Relaxed crystal structures

MgAl2B28 (P1), relaxed in HSE06:
{"group": "P1", "cell": {"a": 7.138, "b": 7.141, "c": 10.905, "alpha": 101.4, "beta": 102.48, "gamma": 111.42}, "sites": [["Mg", "1a", -0.0049, -0.001, -0.0034], ["Mg", "1a", 0.4896, 0.2035, 0.2798], ["Al", "1a", 0.0108, 0.621, 0.389], ["Al", "1a", 0.293, 0.6429, 0.6549], ["Al", "1a", 0.7223, 0.5931, 0.1258], ["Al", "1a", 0.9557, 0.2617, 0.6994], ["B", "1a", 0.0376, 0.5251, 0.1832], ["B", "1a", 0.0407, 0.3854, 0.0306], ["B", "1a", 0.041, 0.6467, 0.0556], ["B", "1a", 0.1143, 0.9747, 0.3084], ["B", "1a", 0.1178, 0.2134, 0.2805], ["B", "1a", 0.1227, 0.9887, 0.4759], ["B", "1a", 0.1292, 0.3704, 0.4336], ["B", "1a", 0.1322, 0.2357, 0.5526], ["B", "1a", 0.1948, 0.5744, 0.8152], ["B", "1a", 0.1981, 0.8063, 0.2247], ["B", "1a", 0.1998, 0.386, 0.1882], ["B", "1a", 0.2077, 0.8428, 0.5658], ["B", "1a", 0.2109, 0.5757, 0.9751], ["B", "1a", 0.2282, 0.0107, 0.8429], ["B", "1a", 0.2753, 0.2142, 0.4371], ["B", "1a", 0.2917, 0.3817, 0.7181], ["B", "1a", 0.2937, 0.6485, 0.3064], ["B", "1a", 0.3034, 0.8362, 0.0925], ["B", "1a", 0.3072, 0.419, 0.0556], ["B", "1a", 0.3076, 0.6433, 0.467], ["B", "1a", 0.3691, 0.8504, 0.8512], ["B", "1a", 0.3714, 0.9897, 0.7272], ["B", "1a", 0.3827, 0.2388, 0.8052], ["B", "1a", 0.3846, 0.0113, 0.0015], ["B", "1a", 0.3908, 0.2514, 0.9718], ["B", "1a", 0.4594, 0.578, 0.2244], ["B", "1a", 0.4627, 0.8364, 0.2498], ["B", "1a", 0.4663, 0.7002, 0.0941], ["B", "1a", 0.5326, 0.5186, 0.6844], ["B", "1a", 0.5377, 0.3852, 0.5291], ["B", "1a", 0.5431, 0.6459, 0.5551], ["B", "1a", 0.6091, 0.9681, 0.8084], ["B", "1a", 0.6188, 0.9811, 0.9754], ["B", "1a", 0.6217, 0.2083, 0.781], ["B", "1a", 0.6294, 0.2328, 0.0525], ["B", "1a", 0.6323, 0.3712, 0.9299], ["B", "1a", 0.6925, 0.8009, 0.7246], ["B", "1a", 0.6949, 0.3841, 0.6862], ["B", "1a", 0.6977, 0.5811, 0.3142], ["B", "1a", 0.7046, 0.8358, 0.0619], ["B", "1a", 0.7116, 0.5794, 0.4757], ["B", "1a", 0.7254, 0.0086, 0.3413], ["B", "1a", 0.7749, 0.2102, 0.9386], ["B", "1a", 0.7871, 0.6428, 0.8056], ["B", "1a", 0.7958, 0.3823, 0.2156], ["B", "1a", 0.8022, 0.4171, 0.5557], ["B", "1a", 0.8019, 0.6419, 0.9643], ["B", "1a", 0.8062, 0.8414, 0.5968], ["B", "1a", 0.8713, 0.8542, 0.3464], ["B", "1a", 0.8723, 0.9853, 0.2241], ["B", "1a", 0.8811, 0.2343, 0.3045], ["B", "1a", 0.8836, 0.01, 0.4991], ["B", "1a", 0.8869, 0.2471, 0.4714], ["B", "1a", 0.9577, 0.5805, 0.7249], ["B", "1a", 0.9617, 0.8385, 0.7509], ["B", "1a", 0.9669, 0.6986, 0.5975]]}

CuHg2AlS4 (I-4), relaxed in HSE06:
{"group": "I-4", "cell": {"a": 5.633, "c": 11.072}, "sites": [["Cu", "2a", 0, 0, 0], ["Hg", "2b", 0, 0, 0.5], ["Hg", "2c", 0, 0.5, 0.25], ["Al", "2d", 0, 0.5, 0.75], ["S", "8g", 0.2102, 0.2559, 0.873]]}

MgInAlTe4 (I-4), relaxed in HSE06:
{"group": "I-4", "cell": {"a": 6.236, "c": 12.325}, "sites": [["Mg", "2a", 0, 0, 0], ["In", "2c", 0, 0.5, 0.25], ["Al", "2b", 0, 0, 0.5], ["Te", "8g", 0.2175, 0.2566, 0.6289]]}

AlSiTe (R-3m), relaxed in HSE06:
{"group": "R-3m", "cell": {"a": 3.996, "c": 37.427}, "sites": [["Al", "6c", 0, 0, 0.2416], ["Si", "6c", 0, 0, 0.1765], ["Te", "6c", 0, 0, 0.3907]]}

Tl3Al13S21 (Cm), relaxed in HSE06:
{"group": "Cm", "cell": {"a": 25.48, "b": 15.116, "c": 9.34, "beta": 103.65}, "sites": [["Tl", "2a", 0, 0, 0], ["Tl", "2a", 0.0714, 0, 0.5462], ["Tl", "2a", 0.2904, 0, 0.6261], ["Tl", "2a", 0.3603, 0, 0.2011], ["Tl", "2a", 0.6341, 0, 0.3195], ["Tl", "2a", 0.766, 0, 0.9909], ["Al", "2a", 0.5891, 0, 0.8824], ["Al", "2a", 0.8971, 0, 0.5516], ["Al", "4b", 0.022, 0.3708, 0.5443], ["Al", "4b", 0.0335, 0.2495, 0.2287], ["Al", "4b", 0.0953, 0.2682, 0.8977], ["Al", "4b", 0.1534, 0.2539, 0.5615], ["Al", "4b", 0.1652, 0.1216, 0.2262], ["Al", "4b", 0.2136, 0.1249, 0.8835], ["Al", "4b", 0.269, 0.3753, 0.5325], ["Al", "4b", 0.2821, 0.2494, 0.2264], ["Al", "4b", 0.344, 0.2539, 0.8926], ["Al", "4b", 0.3988, 0.2676, 0.5585], ["Al", "4b", 0.4097, 0.3727, 0.2177], ["Al", "4b", 0.4626, 0.1276, 0.881], ["S", "2a", 0.1238, 0, 0.2753], ["S", "2a", 0.2593, 0, 0.9499], ["S", "2a", 0.5089, 0, 0.9574], ["S", "2a", 0.5655, 0, 0.6305], ["S", "2a", 0.8172, 0, 0.6267], ["S", "2a", 0.8761, 0, 0.2985], ["S", "4b", 0.0082, 0.3777, 0.3044], ["S", "4b", 0.0159, 0.2542, 0.9707], ["S", "4b", 0.0739, 0.2542, 0.645], ["S", "4b", 0.1258, 0.2426, 0.3077], ["S", "4b", 0.1371, 0.1367, 0.9715], ["S", "4b", 0.1397, 0.3878, 0.9799], ["S", "4b", 0.1892, 0.124, 0.6397], ["S", "4b", 0.1956, 0.3806, 0.6205], ["S", "4b", 0.2516, 0.3757, 0.2888], ["S", "4b", 0.2543, 0.1226, 0.3011], ["S", "4b", 0.265, 0.2465, 0.9704], ["S", "4b", 0.3209, 0.2552, 0.6365], ["S", "4b", 0.3757, 0.249, 0.3081], ["S", "4b", 0.3791, 0.3821, 0.9757], ["S", "4b", 0.3855, 0.1245, 0.9466], ["S", "4b", 0.4443, 0.1357, 0.6285], ["S", "4b", 0.448, 0.3839, 0.6363], ["S", "4b", 0.4995, 0.3773, 0.2828]]}

CuHg2AlS4 (I-42m), relaxed in HSE06:
{"group": "I-42m", "cell": {"a": 5.598, "c": 11.271}, "sites": [["Cu", "2a", 0, 0, 0], ["Al", "2b", 0, 0, 0.5], ["Hg", "4d", 0, 0.5, 0.25], ["S", "8i", 0.2569, 0.2569, 0.1076]]}
